Relaxed structures: P42/mnm TiO2(101) on P63/mmc BaNiO3(10-10)

1 cell of TiO2(101) on 1 of BaNiO3(10-10), with [010] along [0001]; the film is strained by +3.8% and +2.9% in the plane and −1.8% along its normal. The learned potential PET-MAD placed the film on the substrate, for up to three pairs of terminations. DFT then relaxed up to 6 Å on each side of the interface, with the rest of the substrate held and the rest of the film rigid, and the same atoms of each slab alone.

The interface (10 Ba, 10 Ni, 62 O and 16 Ti atoms), relaxed in r2SCAN+rVV10:
98
Lattice="4.7635 0 0 0 5.6156 0 0 0 56" pbc="T T F"
O 3.574 0.001 6.769
Ba 3.57 2.812 6.778
O 1.194 1.274 7.498
O 1.194 4.341 7.5
Ni 0.009 0.002 8.18
Ni 2.378 0.001 8.181
O 3.577 1.259 8.912
O 3.576 4.358 8.911
O 1.195 0.002 9.649
Ba 1.188 2.808 9.889
Ba 3.573 0 11.485
O 3.573 2.808 11.664
O 1.191 1.559 12.385
O 1.191 4.057 12.385
Ni 0 2.808 13.106
Ni 2.382 2.808 13.106
O 3.573 1.559 13.827
O 3.573 4.057 13.827
O 1.191 2.808 14.548
Ba 1.191 0 14.727
Ba 3.573 2.808 16.348
O 3.573 0 16.527
O 1.191 1.249 17.248
O 1.191 4.367 17.248
Ni 0 0 17.969
Ni 2.382 0 17.969
O 3.573 1.249 18.69
O 3.573 4.367 18.69
O 1.191 0 19.411
Ba 1.191 2.808 19.59
Ba 3.573 0 21.211
O 3.573 2.808 21.391
O 1.191 1.559 22.112
O 1.191 4.057 22.112
Ni 0 2.808 22.833
Ni 2.382 2.808 22.833
O 3.573 1.559 23.554
O 3.573 4.057 23.554
O 1.191 2.808 24.275
Ba 1.202 0.001 24.472
Ba 3.579 2.806 26.065
O 3.587 0.015 26.294
O 1.22 1.247 27.016
O 1.22 4.377 26.989
Ni 0.013 5.61 27.726
Ni 2.411 5.611 27.743
O 3.606 4.341 28.345
O 3.605 1.249 28.394
Ba 1.201 2.817 29.159
O 1.171 5.585 29.236
O 2.825 4.18 30.928
O 2.528 1.473 30.997
Ti 1.634 0.005 31.373
Ti 3.677 2.841 31.781
O 0.014 1.034 32.19
O 0.539 3.785 32.169
O 2.343 5.414 33.207
O 2.93 2.636 33.376
Ti 3.973 0.949 33.908
Ti 1.417 3.903 33.9
O 0.53 2.178 34.648
O 4.73 4.984 34.64
O 2.942 0.924 35.622
O 2.277 3.775 35.648
Ti 1.362 2.292 36.378
Ti 3.794 5.091 36.377
O 0.471 0.566 37.127
O 4.713 3.377 37.133
O 2.311 2.097 38.098
O 2.876 4.907 38.102
Ti 1.362 0.643 38.818
Ti 3.794 3.442 38.817
O 4.713 1.728 39.573
O 0.471 4.533 39.567
O 2.311 0.448 40.538
O 2.876 3.258 40.542
Ti 3.794 1.794 41.258
Ti 1.362 4.61 41.259
O 4.713 0.08 42.014
O 0.471 2.884 42.008
O 2.876 1.61 42.983
O 2.311 4.415 42.979
Ti 3.794 0.145 43.699
Ti 1.362 2.961 43.699
O 0.467 1.23 44.439
O 4.71 4.039 44.439
O 2.339 2.771 45.404
O 2.834 5.577 45.405
Ti 1.514 1.222 46.137
Ti 3.656 4.026 46.144
O 4.746 2.426 46.815
O 0.424 5.232 46.814
O 2.275 1.103 47.847
O 2.897 3.913 47.849
Ti 4.077 2.404 48.48
Ti 1.095 5.213 48.478
O 4.74 0.825 49.24
O 0.433 3.631 49.236

The strained slab of P42/mnm TiO2(101) alone (32 O and 16 Ti atoms), relaxed in r2SCAN+rVV10:
48
Lattice="4.7635 0 0 0 5.6156 0 0 0 32" pbc="T T F"
O 2.472 1.37 6.803
O 2.714 4.177 6.804
Ti 3.549 2.786 7.543
Ti 1.636 5.595 7.541
O 4.739 0.976 8.168
O 0.447 3.783 8.168
O 2.848 2.602 9.198
O 2.338 5.41 9.197
Ti 3.9 0.93 9.838
Ti 1.287 3.742 9.836
O 0.475 2.195 10.601
O 4.71 5 10.601
O 2.916 0.923 11.584
O 2.271 3.734 11.588
Ti 1.363 2.295 12.341
Ti 3.796 5.095 12.34
O 0.472 0.57 13.09
O 4.715 3.381 13.096
O 2.312 2.101 14.062
O 2.877 4.91 14.065
Ti 1.363 0.647 14.782
Ti 3.796 3.446 14.781
O 4.715 1.732 15.537
O 0.472 4.537 15.531
O 2.312 0.452 16.502
O 2.877 3.262 16.506
Ti 3.796 1.797 17.221
Ti 1.363 4.614 17.222
O 4.715 0.083 17.977
O 0.472 2.888 17.972
O 2.877 1.613 18.946
O 2.312 4.419 18.943
Ti 3.796 0.149 19.662
Ti 1.363 2.965 19.663
O 0.469 1.233 20.403
O 4.711 4.043 20.402
O 2.34 2.774 21.368
O 2.836 5.581 21.368
Ti 1.516 1.225 22.101
Ti 3.657 4.03 22.107
O 4.747 2.429 22.779
O 0.425 5.235 22.778
O 2.276 1.107 23.811
O 2.898 3.917 23.812
Ti 4.079 2.407 24.444
Ti 1.097 5.217 24.441
O 4.742 0.828 25.203
O 0.434 3.634 25.2
